Relaxed point defects in Sr3Ba3Sb2N2 (R-3m)

Each is one defect in a periodic cell, named by the atoms that it adds and removes. Nearby atoms may have rearranged, and its site needn't be the most stable one. Unless it was free, the lattice is the bulk crystal's, which may come from another functional.

One N vacancy (Ba15N9Sb10Sr15, charge +3), relaxed in r2SCAN:
49
Lattice="-7.5582 -4.3637 6.1996 0 13.0911 0 -11.3372 -2.1819 -6.1996" pbc="T T T"
N -11.322 6.658 -4.733
Ba -13.317 -1.042 -3.258
Ba -11.332 8.63 -3.255
Ba -9.346 -1.045 -3.244
Sb -15.094 -4.35 -3.072
Ba -15.103 2.201 -3.077
Sb -11.334 2.16 -3.086
Ba -13.23 5.434 -3.074
Ba -9.416 5.424 -3.075
Ba -5.661 5.452 -3.077
Sb -7.582 8.733 -3.096
Ba -5.631 11.951 -3.056
Ba -7.544 2.196 -3
N -7.523 4.346 -1.386
N -15.128 4.36 -1.429
N -3.78 10.895 -1.431
Sr -1.936 3.319 -0.064
Sr -17.116 -3.235 0.03
Sb -15.061 -0.054 -0.009
Sb -7.604 -0.035 -0.016
Sr -3.788 -0.037 -0.023
Sr -11.342 0.229 0.024
Sr -16.972 3.212 -0.038
Sr -13.252 3.346 0.035
Sr -5.689 3.251 0.048
Sr -9.442 3.364 0.045
Sr -15.182 6.49 -0.023
Sr -7.475 6.518 0.021
Sb -3.766 6.537 0.01
Sr -0.034 6.539 0.029
Sb -11.352 6.623 -0.023
Sr -9.26 9.699 0.028
Sr -5.592 9.8 0.047
Sr -1.881 9.808 -0.041
Sr -13.478 -3.397 0.083
N -11.342 2.17 1.339
N -7.575 8.744 1.344
N -15.211 -4.415 1.414
N -3.667 2.102 1.439
Sb -11.346 -2.195 2.975
Ba -7.56 -2.175 3.112
Ba -9.44 1.1 3.09
Ba -5.699 1.087 3.138
Ba -11.356 4.349 3.128
Sb -7.546 4.362 3.106
Ba -9.433 7.623 3.112
Ba -5.679 7.647 3.135
N -7.574 0.039 4.797
Sb -7.562 8.727 6.188

One N vacancy (Ba15N9Sb10Sr15, charge +2, atomic moments summing to 0.2 μB), relaxed in r2SCAN:
49
Lattice="-7.5582 -4.3637 6.1996 0 13.0911 0 -11.3372 -2.1819 -6.1996" pbc="T T T"
N -11.326 6.631 -4.748
Ba -13.273 -1.065 -3.285
Ba -11.337 8.658 -3.256
Ba -9.375 -1.063 -3.245
Sb -15.098 -4.356 -3.081
Ba -15.088 2.181 -3.08
Sb -11.335 2.16 -3.092
Ba -13.224 5.431 -3.079
Ba -9.426 5.441 -3.07
Ba -5.656 5.435 -3.083
Sb -7.579 8.73 -3.096
Ba -5.646 11.959 -3.068
Ba -7.553 2.189 -3.011
N -15.121 4.362 -1.415
N -7.539 4.352 -1.387
N -3.786 10.899 -1.419
Sr -1.954 3.314 -0.078
Sr -17.094 -3.235 0.022
Sb -15.084 -0.035 -0.002
Sb -7.581 -0.022 -0.011
Sr -3.813 -0.008 -0.037
Sr -11.341 0.181 0.001
Sr -16.966 3.204 -0.026
Sr -13.242 3.326 0.036
Sr -5.699 3.26 0.048
Sr -9.458 3.365 0.048
Sr -15.149 6.505 -0.032
Sr -7.487 6.538 0.013
Sb -3.769 6.537 0.012
Sr -0.033 6.533 0.023
Sb -11.351 6.59 -0.01
Sr -9.3 9.72 0.013
Sr -1.876 9.815 -0.039
Sr -13.416 -3.356 0.062
Sr -5.606 9.813 0.062
N -15.187 -4.404 1.414
N -3.703 2.126 1.445
N -11.339 2.167 1.36
N -7.573 8.743 1.368
Sb -11.345 -2.193 3.062
Ba -7.559 -2.183 3.111
Ba -9.43 1.098 3.067
Ba -5.683 1.084 3.138
Ba -11.364 4.35 3.142
Sb -7.55 4.36 3.107
Ba -9.442 7.63 3.104
Ba -5.674 7.619 3.133
N -7.572 0.031 4.806
Sb -7.555 8.726 6.181

One Sb vacancy (Ba15N10Sb9Sr15, charge +3), relaxed in r2SCAN:
49
Lattice="-7.5582 -4.3637 6.1996 0 13.0911 0 -11.3372 -2.1819 -6.1996" pbc="T T T"
N -11.355 6.609 -4.838
Ba -15.107 2.181 -3.105
Sb -11.336 2.154 -3.119
Ba -7.509 2.183 -3.07
Ba -13.17 5.385 -3.095
Ba -9.432 5.408 -3.085
Ba -5.667 5.466 -3.095
Sb -7.576 8.739 -3.106
Ba -5.672 11.991 -3.098
Ba -13.326 -1.071 -2.959
Ba -9.384 -1.037 -2.979
Ba -11.351 8.62 -2.958
N -11.337 -2.189 -1.475
N -15.164 4.395 -1.395
N -7.564 4.361 -1.423
N -3.744 10.95 -1.382
Sr -5.702 9.768 -0.076
Sr -16.875 -3.089 -0.014
Sb -15.111 0.012 0.008
Sr -11.332 -0.002 0.018
Sb -7.567 0.029 -0.011
Sr -4.006 -0.01 0.016
Sr -16.892 3.104 0.022
Sr -13.198 3.23 -0.018
Sr -9.446 3.258 -0.012
Sr -5.687 3.314 0.015
Sr -1.998 3.432 -0.034
Sr -14.894 6.545 -0.016
Sb -11.324 6.516 0
Sr -7.58 6.533 -0.015
Sb -3.777 6.53 -0.016
Sr -0.005 6.544 -0.003
Sr -2.018 9.636 0.009
Sr -9.444 9.818 -0.007
Sr -13.19 -3.253 0.06
N -15.15 -4.405 1.352
N -3.726 2.143 1.373
N -11.327 2.176 1.403
N -7.552 8.732 1.447
Ba -7.521 -2.076 2.939
Ba -5.57 7.609 2.949
Ba -9.512 7.599 2.981
Sb -11.314 -2.195 3.092
Ba -9.46 1.126 3.078
Ba -5.721 1.172 3.097
Ba -11.355 4.361 3.053
Sb -7.554 4.392 3.101
Sb -3.774 10.907 3.092
N -7.537 -0.067 4.814

One Sb vacancy (Ba15N10Sb9Sr15, charge +1), relaxed in r2SCAN:
49
Lattice="-7.5582 -4.3637 6.1996 0 13.0911 0 -11.3372 -2.1819 -6.1996" pbc="T T T"
Sr -11.342 4.359 -6.183
N -11.341 6.547 -4.81
Ba -13.225 -1.097 -3.101
Ba -9.45 -1.117 -3.131
Ba -15.11 2.183 -3.085
Sb -11.334 2.182 -3.112
Ba -7.607 2.179 -3.099
Ba -13.226 5.459 -3.098
Ba -9.451 5.46 -3.09
Ba -11.329 8.723 -3.126
Sb -7.55 8.724 -3.09
Ba -5.692 11.957 -3.096
N -11.331 -2.171 -1.408
N -15.121 4.365 -1.415
N -7.551 4.358 -1.417
N -3.788 10.933 -1.418
Sr -13.267 -3.308 -0.09
Sr -11.325 0.07 -0.109
Sr -9.404 9.8 -0.085
Sr -17.008 -3.278 0.002
Sb -15.106 -0.009 0.007
Sb -7.558 0.002 0
Sr -17.001 3.261 -0.002
Sr -13.23 3.294 0.007
Sr -9.455 3.298 0.003
Sr -15.127 6.542 -0.013
Sr -7.561 6.546 0
Sb -3.778 6.535 -0.013
Sb -11.339 6.56 0.008
Sr -5.659 9.776 -0.013
Sr -1.88 9.8 -0.011
Sr -3.809 -0.07 0.107
Sr -5.713 3.287 0.083
Sr -1.856 3.293 0.073
N -15.098 -4.352 1.39
N -11.339 2.162 1.395
N -3.786 2.176 1.38
N -7.575 8.737 1.396
Ba -7.49 -2.174 3.082
Ba -13.251 1.118 3.08
Ba -9.424 1.123 3.096
Ba -5.664 1.127 3.149
Ba -11.329 4.367 3.098
Sb -7.563 4.373 3.078
Ba -9.421 7.622 3.124
Ba -5.666 7.623 3.094
Sb -3.782 10.905 3.095
N -7.579 -0.006 4.781
Sb -7.567 -4.351 6.187

One Sb vacancy (Ba15N10Sb9Sr15, charge +2, atomic moments summing to 0.2 μB), loosely relaxed in r2SCAN:
49
Lattice="-7.5582 -4.3637 6.1996 0 13.0911 0 -11.3372 -2.1819 -6.1996" pbc="T T T"
Sr -11.333 4.361 -6.166
N -11.341 6.551 -4.801
Ba -13.223 -1.095 -3.108
Ba -9.476 -1.119 -3.15
Ba -15.105 2.185 -3.067
Sb -11.327 2.183 -3.107
Ba -7.656 2.178 -3.089
Ba -13.225 5.456 -3.092
Ba -9.469 5.468 -3.1
Ba -5.714 5.516 -3.117
Ba -11.336 8.726 -3.148
Sb -7.542 8.727 -3.105
Ba -5.72 11.916 -3.086
N -11.339 -2.163 -1.364
N -15.119 4.359 -1.411
N -7.538 4.351 -1.42
N -3.787 10.94 -1.42
Sr -13.295 -3.339 -0.124
Sr -11.321 0.113 -0.147
Sr -9.357 9.789 -0.132
Sr -17.01 -3.28 0.001
Sb -15.101 -0.012 0.025
Sb -7.558 -0.001 -0.006
Sr -17.012 3.258 -0.013
Sr -13.234 3.304 0.006
Sr -9.465 3.313 0.003
Sr -15.135 6.547 -0.034
Sr -7.565 6.539 0.007
Sb -3.783 6.537 -0.024
Sb -11.338 6.556 0.02
Sr -5.648 9.765 -0.012
Sr -1.865 9.791 -0.02
Sr -3.816 -0.113 0.142
Sr -5.765 3.302 0.136
Sr -1.819 3.315 0.111
N -3.783 2.168 1.34
N -15.094 -4.35 1.41
N -11.339 2.155 1.4
N -7.584 8.742 1.402
Ba -7.439 -2.172 3.067
Sb -3.795 -2.182 3.093
Ba -9.394 1.173 3.081
Ba -11.321 4.365 3.095
Sb -7.567 4.365 3.09
Ba -9.399 7.583 3.122
Ba -5.651 7.604 3.11
Ba -5.643 1.139 3.162
N -7.586 -0.007 4.766
Sb -7.565 -4.345 6.173

One Ba vacancy (Ba14N10Sb10Sr15, charge -2), loosely relaxed in r2SCAN:
49
Lattice="-7.5582 -4.3637 6.1996 0 13.0911 0 -11.3372 -2.1819 -6.1996" pbc="T T T"
Sb -11.349 -2.219 -6.085
N -11.32 6.576 -4.773
Ba -7.646 2.224 -3.222
Ba -13.261 5.382 -3.163
Ba -9.458 -1.078 -3.11
Ba -13.253 -1.048 -3.094
Sb -11.379 2.174 -3.079
Ba -9.449 5.451 -3.095
Sb -14.983 8.725 -3.114
Sb -7.515 8.743 -3.121
Ba -5.633 5.534 -3.034
Ba -11.26 8.703 -3.003
N -11.306 -2.165 -1.352
N -7.576 4.337 -1.432
N -15.121 4.398 -1.404
N -3.792 10.928 -1.392
Sr -17.076 -3.483 -0.217
Sb -7.551 0.042 -0.121
Sr -11.44 0.061 -0.06
Sr -5.681 3.223 -0.055
Sr -1.826 3.162 -0.117
Sr -17.032 3.284 -0.051
Sr -13.222 -3.277 -0.002
Sb -15.122 0.032 -0.031
Sr -3.767 -0.004 0
Sr -13.214 3.27 -0.014
Sr -9.429 3.264 0.037
Sr -15.012 6.495 0.049
Sb -11.329 6.531 0.032
Sb -3.785 6.554 -0.01
Sr -1.861 9.874 0.041
Sr -7.563 6.527 0.064
Sr -5.718 9.934 0.126
Sr -9.366 -3.066 0.204
N -15.153 -4.371 1.343
N -7.552 8.616 1.319
N -11.337 2.155 1.401
N -3.772 2.165 1.383
Ba -9.353 0.738 2.996
Ba -5.773 0.778 3.011
Ba -3.914 4.367 3.027
Sb -11.476 -2.181 3.101
Sb -7.559 4.366 3.096
Ba -13.185 7.608 3.102
Ba -11.192 4.367 3.156
Ba -9.342 7.969 3.18
Ba -5.753 7.999 3.218
N -7.563 0.113 4.872
Sr -7.545 2.195 6.137

One Sr vacancy (Ba15N10Sb10Sr14, charge -2), loosely relaxed in r2SCAN:
49
Lattice="-7.5582 -4.3637 6.1996 0 13.0911 0 -11.3372 -2.1819 -6.1996" pbc="T T T"
Sr -11.395 4.324 -6.057
N -11.32 6.567 -4.779
Ba -9.351 -1.334 -3.443
Ba -13.233 -1.065 -3.132
Sb -11.335 2.179 -3.106
Ba -9.437 5.414 -3.099
Ba -11.36 8.72 -3.098
Ba -7.613 2.13 -3.029
Sb -7.532 8.608 -2.993
Ba -13.339 5.682 -2.756
N -15.103 4.173 -1.524
N -3.8 10.864 -1.46
N -11.325 -2.198 -1.439
N -7.536 4.416 -1.344
Sr -11.276 0.045 -0.155
Sr -16.941 -3.408 -0.096
Sr -3.893 0.001 -0.084
Sr -13.26 -3.298 -0.019
Sb -15.104 -0.004 0.003
Sb -7.572 -0.025 -0.026
Sb -0.172 -0.012 -0.012
Sr -1.888 3.2 -0.036
Sr -16.992 3.315 0.001
Sr -5.68 3.269 0.005
Sr -9.457 3.353 0.024
Sb -11.161 6.549 0.013
Sb -3.76 6.566 0.007
Sr -9.43 9.816 -0.023
Sr -5.669 9.828 -0.001
Sr -1.904 9.823 0.027
Sr -13.305 3.384 0.088
Sr -7.448 6.534 0.077
N -3.796 2.129 1.33
N -11.335 2.18 1.388
N -15.118 -4.162 1.524
N -7.518 8.76 1.452
Ba -13.304 7.418 2.763
Ba -7.606 -2.124 3.003
Sb -3.797 -2.055 2.987
Ba -13.228 0.977 3.034
Ba -3.726 4.42 3.039
Sb -11.341 -2.215 3.057
Ba -9.443 1.102 3.082
Sb -7.562 4.388 3.122
Ba -9.449 7.633 3.096
Ba -5.654 1.182 3.171
Ba -11.289 4.297 3.191
Ba -5.596 7.839 3.409
N -7.554 0.001 4.797

One interstitial N atom (Ba15N11Sb10Sr15, charge +1, atomic moments summing to 1.2 μB), loosely relaxed in r2SCAN:
51
Lattice="-7.5582 -4.3637 6.1996 0 13.0911 0 -11.3372 -2.1819 -6.1996" pbc="T T T"
N -11.304 6.465 -4.874
Ba -9.384 -1.21 -3.293
Ba -13.212 -1.139 -3.262
Sb -11.317 2.175 -3.285
Ba -13.202 5.246 -3.21
Ba -9.374 5.318 -3.248
Ba -11.364 8.377 -3.134
Sb -7.582 8.715 -3.127
Ba -15.072 2.066 -2.913
Ba -7.615 2.082 -2.826
N -11.374 -2.702 -1.556
N -15.092 4.385 -1.432
N -7.509 4.399 -1.403
N -3.767 10.926 -1.406
N -11.287 -1.563 -0.997
Sr -11.183 0.71 -0.299
Sr -7.415 6.775 -0.282
Sr -3.698 0.119 -0.177
Sr -15.115 6.702 -0.231
Sb -15.077 -0.053 -0.027
Sb -7.545 -0.03 -0.001
Sr -17.015 3.364 -0.019
Sr -1.927 3.43 0.018
Sb -18.87 6.442 -0.011
Sb -3.764 6.449 0.004
Sb -11.349 6.583 -0.012
Sr -1.883 9.887 0.014
Sr -9.362 -3.162 0.133
Sr -17.007 -3.113 0.062
Sr -5.657 3.392 0.099
Sr -13.314 -3.12 0.186
Sr -13.284 3.616 0.22
Sr -5.649 10.071 0.158
Sr -9.394 3.756 0.268
N -15.15 -4.374 1.41
N -3.691 2.146 1.435
N -11.302 2.394 1.422
N -7.541 8.753 1.354
Ba -13.15 0.884 2.955
Ba -9.395 0.993 2.964
Ba -5.644 0.956 2.991
Ba -9.419 7.481 2.983
Ba -5.64 7.533 2.973
Ba -13.175 7.553 3.025
Sb -11.319 -2.267 3.139
Sb -7.511 4.332 3.13
Sb -3.761 10.874 3.07
Ba -7.568 -2.324 3.326
Ba -11.44 4.231 3.394
N -7.551 -0.019 4.734
Sr -7.547 2.254 6.013

One interstitial N atom (Ba15N11Sb10Sr15, charge -1), loosely relaxed in r2SCAN:
51
Lattice="-7.5582 -4.3637 6.1996 0 13.0911 0 -11.3372 -2.1819 -6.1996" pbc="T T T"
N -11.295 6.456 -4.929
Sb -11.322 2.21 -3.275
Ba -9.515 -1.282 -3.179
Ba -13.235 5.294 -3.218
Ba -9.427 5.297 -3.244
Sb -7.529 8.679 -3.154
Ba -13.11 -1.236 -3.115
Ba -15.072 2.039 -2.92
Ba -7.61 2.053 -2.895
Ba -11.344 8.317 -2.923
N -11.327 -2.767 -1.647
N -15.079 4.403 -1.433
N -7.518 4.407 -1.423
N -3.744 10.948 -1.392
N -11.29 -1.515 -1.104
Sr -11.233 0.605 -0.301
Sr -7.511 6.765 -0.259
Sr -15.123 6.734 -0.186
Sr -3.688 0.111 -0.117
Sb -15.117 -0.007 -0.01
Sb -7.518 0.009 0.008
Sr -17.029 3.382 0.012
Sb -3.777 6.466 -0.017
Sr -16.982 -3.145 0.056
Sr -13.173 -3.001 0.112
Sr -9.479 -2.999 0.09
Sr -5.628 3.382 0.06
Sr -1.875 3.366 0.063
Sb -11.327 6.442 0.067
Sr -1.85 9.95 0.055
Sr -5.676 10.055 0.11
Sr -13.254 3.549 0.165
Sr -9.367 3.628 0.232
N -7.547 8.76 1.344
N -15.07 -4.322 1.392
N -3.739 2.198 1.416
N -11.282 2.357 1.469
Ba -13.185 0.914 2.968
Ba -9.429 0.989 2.991
Ba -5.613 0.969 3.012
Ba -9.448 7.533 2.98
Ba -5.667 7.542 2.991
Ba -13.21 7.59 2.992
Sb -3.797 10.842 3.033
Sb -7.523 4.337 3.106
Sb -11.325 -2.238 3.179
Ba -7.575 -2.294 3.261
Ba -11.4 4.267 3.344
N -7.535 -0.021 4.739
Sr -7.541 2.262 6.007
Sb -7.522 8.663 6.15

One interstitial N atom (Ba15N11Sb10Sr15, charge +2, atomic moments summing to 0.6 μB), loosely relaxed in r2SCAN:
51
Lattice="-7.5582 -4.3637 6.1996 0 13.0911 0 -11.3372 -2.1819 -6.1996" pbc="T T T"
N -11.326 6.555 -4.848
Ba -11.231 8.592 -3.413
Ba -13.203 -1.053 -3.294
Ba -9.256 -1.077 -3.185
Ba -14.938 2.212 -3.157
Sb -11.29 2.2 -3.059
Ba -9.352 5.435 -3.134
Sb -15.092 8.726 -3.116
Sb -7.562 8.75 -3.08
Ba -7.522 2.184 -2.968
Ba -5.587 5.395 -2.994
Ba -13.185 5.499 -2.961
N -11.621 -2.764 -1.413
N -15.114 4.358 -1.417
N -7.539 4.372 -1.403
N -3.796 10.92 -1.412
N -11.053 -1.713 -1.285
Sr -17.028 3.088 -0.228
Sr -2.04 3.251 -0.206
Sr -13.578 -3.382 -0.012
Sb -15.032 -0.031 0.01
Sb -7.526 0.013 0.002
Sr -3.845 -0.034 0.015
Sr -9.509 3.454 0.014
Sr -15.272 6.464 -0.013
Sb -3.749 6.544 0.002
Sb -11.326 6.56 0.012
Sr -7.517 6.572 -0.01
Sr -1.964 9.759 0.004
Sr -5.711 9.869 -0.024
Sr -17.214 -3.276 0.109
Sr -11.378 0.321 0.063
Sr -5.763 3.232 0.136
Sr -13.312 3.37 0.122
Sr -0.133 6.464 0.088
Sr -9.42 9.695 0.087
N -15.22 -4.407 1.398
N -3.71 2.153 1.422
N -11.333 2.283 1.408
N -7.577 8.74 1.384
Sb -11.333 -2.176 3.02
Ba -9.326 1.154 3.017
Ba -13.092 7.649 3.049
Ba -5.609 7.63 3.039
Ba -7.508 -2.156 3.067
Sb -7.526 4.374 3.079
Ba -5.59 1.092 3.237
Ba -11.372 4.35 3.155
Ba -9.37 7.611 3.175
N -7.591 0.026 4.809
Sb -7.536 8.73 6.181

One interstitial Sb atom (Ba15N10Sb11Sr15, charge +1), relaxed in r2SCAN:
51
Lattice="-7.5582 -4.3637 6.1996 0 13.0911 0 -11.3372 -2.1819 -6.1996" pbc="T T T"
N -11.237 6.529 -4.733
Ba -9.475 5.594 -3.259
Ba -9.426 -1.2 -3.208
Sb -11.305 2.179 -3.204
Ba -13.229 5.249 -3.144
Sb -7.564 8.683 -3.131
Ba -5.647 11.997 -3.086
Ba -13.201 -0.917 -3.004
Ba -7.612 2.125 -2.976
Ba -11.526 8.749 -3.022
N -11.345 -2.18 -1.414
N -15.13 4.42 -1.424
N -3.783 10.875 -1.391
N -7.595 4.04 -0.69
Sr -4.994 3.312 -0.416
Sr -10.154 3.407 -0.33
Sr -16.873 -3.179 -0.064
Sb -7.557 -0.28 -0.108
Sr -14.957 6.636 -0.082
Sr -9.418 9.756 -0.096
Sr -5.738 9.807 -0.113
Sb -18.885 -6.444 0.002
Sr -11.157 -0.055 -0.007
Sr -3.626 -0.052 0.035
Sb -15.158 -0.024 -0.005
Sb -11.366 6.58 -0.033
Sb -3.792 6.567 -0.036
Sr -13.176 -3.137 0.107
Sr -13.587 3.135 0.056
Sr -17.137 3.605 0.067
Sr -7.53 6.522 0.056
Sr -2.033 9.764 0.098
Sr -1.569 3.294 0.159
Sb -7.555 3.179 1.223
N -3.609 2.198 1.307
N -11.568 2.126 1.368
N -7.567 8.658 1.388
N -15.098 -4.266 1.466
Sb -11.308 -2.178 2.932
Ba -5.596 0.966 2.902
Ba -13.229 1.143 2.93
Ba -7.608 -2.136 3.044
Ba -4.16 4.354 3.027
Sb -3.77 -2.151 3.094
Ba -9.469 1.118 3.125
Ba -11.178 4.407 3.054
Ba -9.477 7.764 3.109
Ba -5.632 7.832 3.094
Sb -7.618 4.811 3.619
N -7.515 0.086 4.693
Sr -7.415 2.274 6.073

One interstitial Sb atom (Ba15N10Sb11Sr15, charge -1), relaxed in r2SCAN:
51
Lattice="-7.5582 -4.3637 6.1996 0 13.0911 0 -11.3372 -2.1819 -6.1996" pbc="T T T"
Sb -11.336 -2.09 -6.195
Sr -11.331 4.179 -6.008
N -11.431 6.55 -4.589
Ba -9.283 5.494 -3.379
Ba -9.431 -1.166 -3.183
Ba -13.25 -1.066 -3.156
Sb -11.365 2.11 -3.152
Sb -7.5 8.744 -3.155
Ba -7.548 2.098 -3.146
Ba -13.167 5.274 -3.065
Ba -11.434 8.679 -2.975
N -7.576 4.349 -1.617
N -11.333 -2.181 -1.39
N -15.16 4.352 -1.373
N -3.794 10.908 -1.433
Sr -9.607 3.258 -0.374
Sr -5.474 3.293 -0.337
Sr -7.677 6.686 -0.326
Sr -15.069 6.676 -0.224
Sr -5.763 9.822 -0.15
Sr -16.965 -3.276 -0.128
Sb -7.568 -0.111 -0.107
Sr -11.283 0.006 -0.052
Sr -3.805 -0.018 -0.061
Sb -11.365 6.533 -0.064
Sb -3.751 6.504 -0.061
Sr -13.236 -3.158 0.003
Sb -15.027 -0.082 -0.033
Sr -13.296 3.293 0.045
Sr -1.864 3.266 -0.019
Sr -9.528 -3.242 0.094
Sr -16.996 3.659 0.237
Sr -2.129 9.762 0.3
N -15.11 -4.383 1.335
N -3.783 2.142 1.35
N -11.342 2.187 1.342
N -7.55 8.705 1.349
Sb -7.546 4.315 1.734
Ba -5.8 1.248 2.924
Ba -5.728 7.434 2.881
Sb -11.284 -2.217 3.032
Ba -13.124 1.096 3.002
Ba -9.298 1.279 3.049
Ba -11.025 4.357 3.029
Ba -13.157 7.571 2.964
Ba -7.543 -2.207 3.061
Sb -3.846 -2.155 3.091
Ba -4.074 4.321 3.191
Ba -9.265 7.425 3.209
Sb -7.545 4.401 4.41
N -7.568 0.002 4.775

One interstitial Ba atom (Ba16N10Sb10Sr15, charge +2), relaxed in r2SCAN:
51
Lattice="-7.5582 -4.3637 6.1996 0 13.0911 0 -11.3372 -2.1819 -6.1996" pbc="T T T"
Sb -11.37 -2.076 -6.139
N -11.268 6.514 -4.679
Ba -9.429 5.514 -3.291
Sb -11.367 2.137 -3.151
Sb -7.572 8.652 -3.151
Ba -9.358 -1.293 -3.135
Ba -13.235 5.325 -3.141
Ba -13.114 -1.07 -3.008
Ba -7.562 2.133 -3.012
Sb -15.084 8.697 -3.045
Ba -11.444 8.657 -2.998
N -11.455 -2.163 -1.467
N -15.156 4.358 -1.409
N -3.838 10.927 -1.358
N -7.428 4.011 -0.93
Sr -4.893 3.726 -0.652
Sr -9.966 3.427 -0.34
Sb -7.677 -0.508 -0.155
Sr -5.78 9.666 -0.17
Sr -15.032 6.618 -0.098
Sr -11.172 -0.064 -0.006
Sr -13.452 3.266 0.035
Sr -17.143 3.521 0.035
Sb -11.361 6.511 -0.032
Sb -3.693 6.689 -0.003
Sr -9.48 9.645 -0.023
Sr -13.237 -3.184 0.088
Sb -15.067 -0.011 0.062
Sr -4.023 -0.017 0.076
Sr -1.589 3.239 0.105
Sr -7.638 6.396 0.134
Sr -2.019 9.904 0.134
Sr -16.996 -3.329 0.15
Ba -7.087 2.495 1.104
N -4.409 2.288 1.276
N -15.118 -4.356 1.448
N -11.326 2.164 1.397
N -7.598 8.628 1.402
Sb -11.295 -2.208 2.924
Ba -13.263 1.249 2.856
Ba -7.537 -2.168 2.963
Ba -13.188 7.571 3.04
Ba -3.915 4.317 3.15
Ba -11.166 4.431 3.109
Ba -5.647 7.704 3.058
Ba -9.526 1.027 3.194
Ba -9.43 7.774 3.292
Ba -5.358 0.843 3.51
Sb -7.646 4.667 3.559
N -7.562 0.025 4.792
Sr -7.589 2.32 6.112

One interstitial Sr atom (Ba15N10Sb10Sr16, charge +2), relaxed in r2SCAN:
51
Lattice="-7.5582 -4.3637 6.1996 0 13.0911 0 -11.3372 -2.1819 -6.1996" pbc="T T T"
Sb -11.36 -2.101 -6.13
N -11.273 6.508 -4.69
Ba -9.456 5.507 -3.282
Ba -9.357 -1.252 -3.106
Sb -11.371 2.145 -3.133
Ba -13.244 5.349 -3.125
Sb -7.57 8.668 -3.142
Ba -13.123 -1.085 -2.988
Ba -7.552 2.145 -2.979
Sb -15.094 8.708 -3.034
Ba -11.423 8.675 -3.022
N -11.454 -2.163 -1.458
N -15.169 4.349 -1.416
N -3.845 10.931 -1.354
N -7.38 3.988 -0.901
Sr -4.853 3.753 -0.683
Sr -9.916 3.395 -0.289
Sr -5.783 9.69 -0.153
Sb -7.688 -0.388 -0.07
Sr -15.067 6.597 -0.068
Sr -11.19 -0.068 0.019
Sr -13.441 3.255 0.01
Sr -17.148 3.474 0
Sb -11.358 6.504 -0.027
Sb -3.697 6.709 0.008
Sr -9.472 9.653 -0.008
Sr -16.974 -3.301 0.148
Sr -13.234 -3.21 0.085
Sb -15.085 -0.023 0.054
Sr -4.031 0.004 0.077
Sr -1.579 3.216 0.122
Sr -7.623 6.368 0.143
Sr -2.025 9.897 0.12
Sr -6.963 2.547 1.033
N -4.444 2.309 1.246
N -11.359 2.157 1.412
N -7.599 8.628 1.408
N -15.121 -4.363 1.459
Sb -11.286 -2.231 2.92
Ba -13.3 1.257 2.855
Ba -7.542 -2.175 2.997
Ba -13.177 7.58 3.036
Ba -3.916 4.307 3.117
Ba -11.195 4.413 3.11
Ba -5.641 7.703 3.05
Ba -9.506 1.038 3.173
Ba -9.42 7.736 3.28
Ba -5.411 0.867 3.473
Sb -7.646 4.546 3.476
N -7.578 0.006 4.812
Sr -7.617 2.295 6.123

N in place of one Ba atom (Ba14N11Sb10Sr15, charge +1), loosely relaxed in r2SCAN:
50
Lattice="-7.5582 -4.3637 6.1996 0 13.0911 0 -11.3372 -2.1819 -6.1996" pbc="T T T"
Sb -11.359 10.858 -6.057
N -11.302 6.579 -4.713
Ba -7.676 2.246 -3.295
Ba -13.265 -1.04 -3.099
Ba -9.482 -1.025 -3.088
Ba -5.68 -1.025 -3.103
Ba -13.24 5.421 -3.148
Ba -9.459 5.458 -3.056
Sb -15.012 8.721 -3.1
Sb -11.39 2.206 -3.038
Ba -5.631 5.547 -2.991
Ba -11.242 8.72 -3.015
Sb -7.506 8.77 -2.958
N -3.71 11.008 -1.37
N -11.344 -2.116 -1.312
N -7.555 4.386 -1.342
N -15.168 4.473 -1.348
Sr -17.126 -3.557 -0.256
Sr -13.335 -3.26 -0.064
Sb -7.53 0.04 -0.113
Sr -1.838 3.112 -0.143
Sr -5.663 3.19 -0.06
Sr -5.468 9.903 -0.082
Sb -15.14 0.082 -0.025
Sr -11.56 0.09 -0.021
Sr -9.428 3.126 -0.023
Sr -16.994 3.218 0.017
Sr -13.204 3.282 -0.007
Sr -9.609 -2.945 0.145
Sr -3.805 0.016 0.104
Sr -7.622 6.346 0.081
Sb -11.256 6.603 0.084
Sb -3.862 6.66 0.075
Sr -1.789 9.86 0.09
Sr -14.98 6.493 0.158
N -7.459 8.688 1.212
N -15.165 -4.349 1.369
N -11.337 2.197 1.419
N -3.772 2.209 1.399
N -7.646 9.629 1.919
Ba -9.338 0.664 2.966
Ba -3.868 4.352 2.989
Sb -11.489 -2.182 3.087
Ba -5.781 0.799 3.055
Ba -11.159 4.29 3.079
Sb -7.527 4.447 3.126
Ba -9.485 7.775 3.361
Ba -5.63 7.849 3.406
N -7.585 0.115 4.898
Sr -7.552 2.168 6.177

N in place of one Ba atom (Ba14N11Sb10Sr15, charge -1), loosely relaxed in r2SCAN:
50
Lattice="-7.5582 -4.3637 6.1996 0 13.0911 0 -11.3372 -2.1819 -6.1996" pbc="T T T"
Sb -11.318 10.756 -6.056
N -11.313 6.497 -4.862
Ba -7.604 2.213 -3.282
Sb -11.368 2.151 -3.21
Ba -9.438 5.482 -3.154
Sb -14.891 8.712 -3.169
Ba -13.278 -1.097 -3.138
Ba -13.306 5.429 -3.133
Sb -7.495 8.696 -3.102
Ba -9.46 -1.101 -3.048
Ba -5.635 -1.053 -3.029
Ba -5.696 5.582 -2.976
Ba -11.189 8.694 -3.042
N -7.562 4.285 -1.511
N -11.251 -2.228 -1.374
N -15.09 4.307 -1.436
N -3.774 10.889 -1.424
Sr -16.796 -3.783 -0.17
Sr -1.876 3.064 -0.169
Sr -17.07 3.264 -0.152
Sr -13.109 -3.478 -0.06
Sr -11.574 -0.08 -0.057
Sb -15.185 -0.049 -0.113
Sb -7.536 0.061 -0.148
Sr -13.278 3.106 -0.105
Sr -5.715 3.13 -0.099
Sr -9.492 3.234 -0.125
Sr -3.776 -0.093 0.048
Sb -11.316 6.463 -0.009
Sb -3.796 6.596 -0.036
Sr -0.099 6.662 -0.031
Sr -1.9 9.855 0.018
Sr -7.595 6.496 0.083
Sr -5.71 9.825 0.068
Sr -9.302 -3.059 0.223
Sr -14.896 6.267 0.197
N -15.019 -4.519 1.329
N -11.339 2.083 1.302
N -3.766 2.095 1.347
N -7.54 8.587 1.335
Ba -9.573 0.985 2.812
Ba -3.938 4.396 2.892
Ba -5.755 0.828 2.991
Sb -7.588 4.341 3.048
Sb -11.485 -2.159 3.055
Ba -11.26 4.453 3.074
Ba -9.34 7.95 3.198
Ba -5.751 8.058 3.197
N -7.267 -0.783 4.667
N -7.888 0.309 4.676
